Relaxed structures: Cmcm BaPd(010) on F-43m NbRuSb(110)

4 cells of BaPd(010) on 3 of NbRuSb(110), with [100] along [1-10]; the film is strained by +0.0% and −1.1% in the plane and +0.8% along its normal. The learned potential PET-MAD placed the film on the substrate, for up to three pairs of terminations. DFT then relaxed up to 6 Å on each side of the interface, with the rest of the substrate held and the rest of the film rigid, and the same atoms of each slab alone.

The interface (16 Ba, 33 Nb, 16 Pd, 33 Ru and 33 Sb atoms), relaxed in r2SCAN+rVV10:
131
Lattice="4.3486 0 0 0 18.4497 0 0 0 48" pbc="T T F"
Sb 4.347 3.187 7.262
Sb 4.347 9.337 7.262
Sb 4.347 15.487 7.262
Nb 0 0.055 7.549
Nb 0 6.205 7.549
Nb 0 12.355 7.549
Ru 2.178 1.536 7.572
Ru 2.178 7.686 7.572
Ru 2.178 13.836 7.572
Nb 2.175 3.064 9.518
Nb 2.175 9.214 9.518
Nb 2.175 15.364 9.518
Ru 0 4.665 9.577
Sb 2.175 6.14 9.643
Ru 0 10.815 9.577
Sb 2.175 12.29 9.643
Ru 0 16.965 9.577
Sb 2.175 18.44 9.643
Sb 0 3.085 11.736
Sb 0 9.234 11.736
Sb 0 15.384 11.736
Nb 0 0.014 11.78
Ru 2.173 1.543 11.779
Nb 0 6.164 11.78
Ru 2.173 7.693 11.779
Nb 0 12.314 11.78
Ru 2.173 13.843 11.779
Sb 2.174 0 13.927
Nb 2.174 3.075 13.927
Ru 0 4.612 13.927
Sb 2.174 6.15 13.927
Nb 2.174 9.225 13.927
Ru 0 10.762 13.927
Sb 2.174 12.3 13.927
Nb 2.174 15.375 13.927
Ru 0 16.912 13.927
Nb 0 0 16.101
Ru 2.174 1.538 16.101
Sb 0 3.075 16.101
Nb 0 6.15 16.101
Ru 2.174 7.687 16.101
Sb 0 9.225 16.101
Nb 0 12.3 16.101
Ru 2.174 13.837 16.101
Sb 0 15.375 16.101
Sb 2.174 0 18.275
Nb 2.174 3.075 18.275
Ru 0 4.612 18.275
Sb 2.174 6.15 18.275
Nb 2.174 9.225 18.275
Ru 0 10.762 18.275
Sb 2.174 12.3 18.275
Nb 2.174 15.375 18.275
Ru 0 16.912 18.275
Nb 0 0 20.45
Ru 2.174 1.538 20.45
Sb 0 3.075 20.45
Nb 0 6.15 20.45
Ru 2.174 7.687 20.45
Sb 0 9.225 20.45
Nb 0 12.3 20.45
Ru 2.174 13.837 20.45
Sb 0 15.375 20.45
Sb 2.174 0 22.624
Nb 2.174 3.075 22.624
Ru 0 4.612 22.624
Sb 2.174 6.15 22.624
Nb 2.174 9.225 22.624
Ru 0 10.762 22.624
Sb 2.174 12.3 22.624
Nb 2.174 15.375 22.624
Ru 0 16.912 22.624
Ru 2.174 1.536 24.803
Sb 0 3.072 24.799
Nb 0 6.149 24.779
Ru 2.174 7.68 24.788
Sb 0 9.217 24.788
Nb 0 12.298 24.791
Ru 2.174 13.835 24.797
Sb 0 15.368 24.796
Nb 0 18.444 24.798
Sb 2.174 6.111 26.915
Ru 0 10.768 26.936
Sb 2.174 12.282 26.948
Ru 0 16.913 26.948
Sb 2.174 18.387 26.939
Nb 2.174 3.029 27.003
Ru 0 4.626 26.982
Nb 2.174 9.218 26.985
Nb 2.174 15.349 27.008
Ru 2.175 1.476 29.02
Nb 0 6.191 29.019
Ru 2.175 7.704 29.001
Nb 0 12.421 29.042
Ru 2.175 13.769 29.121
Nb 0 0.064 29.172
Sb 0 3.145 29.198
Sb 0 15.459 29.181
Sb 0 9.37 29.251
Pd 0 4.973 31.348
Ba 2.175 11.092 31.523
Pd 0.002 13.573 31.485
Ba 2.175 16.418 31.567
Ba 2.174 7.292 31.726
Ba 2.175 2.645 31.858
Pd 0.001 0.253 32.012
Pd 0.001 9.143 33.243
Pd 0 6.447 33.738
Pd 0.001 11.819 33.759
Pd 0.001 16.363 33.996
Pd 0 2.245 34.179
Ba 2.175 13.922 34.523
Ba 2.175 0.04 34.84
Ba 2.175 4.654 34.899
Ba 2.175 9.341 35.146
Ba 0 2.367 37.491
Ba 0 6.979 37.491
Ba 0 11.592 37.491
Ba 0 16.204 37.491
Pd 2.179 0.064 38.33
Pd 2.179 4.677 38.33
Pd 2.179 9.289 38.33
Pd 2.179 13.902 38.33
Pd 2.173 2.372 39.85
Pd 2.173 6.985 39.85
Pd 2.173 11.597 39.85
Pd 2.173 16.209 39.85
Ba 0.002 0.064 40.825
Ba 0.002 4.677 40.825
Ba 0.002 9.289 40.825
Ba 0.002 13.902 40.825

The strained slab of Cmcm BaPd(010) alone (16 Ba and 16 Pd atoms), relaxed in r2SCAN+rVV10:
32
Lattice="4.3486 0 0 0 18.4497 0 0 0 22.4" pbc="T T F"
Ba 2.185 2.333 6.575
Ba 2.184 6.931 6.576
Ba 2.185 11.554 6.58
Ba 2.185 16.178 6.575
Pd 0.006 0.029 7.546
Pd 0.005 4.633 7.555
Pd 0.006 9.247 7.563
Pd 0.006 13.868 7.557
Pd 0.011 2.33 9.078
Pd 0.009 6.938 9.074
Pd 0.009 11.558 9.073
Pd 0.01 16.177 9.072
Ba 2.184 0.029 9.903
Ba 2.184 4.635 9.912
Ba 2.184 9.247 9.9
Ba 2.184 13.867 9.903
Ba 0.009 2.33 12.491
Ba 0.009 6.943 12.491
Ba 0.009 11.555 12.491
Ba 0.009 16.168 12.491
Pd 2.188 0.028 13.33
Pd 2.188 4.64 13.33
Pd 2.188 9.253 13.33
Pd 2.188 13.865 13.33
Pd 2.182 2.336 14.85
Pd 2.182 6.948 14.85
Pd 2.182 11.561 14.85
Pd 2.182 16.173 14.85
Ba 0.011 0.028 15.825
Ba 0.011 4.64 15.825
Ba 0.011 9.253 15.825
Ba 0.011 13.865 15.825
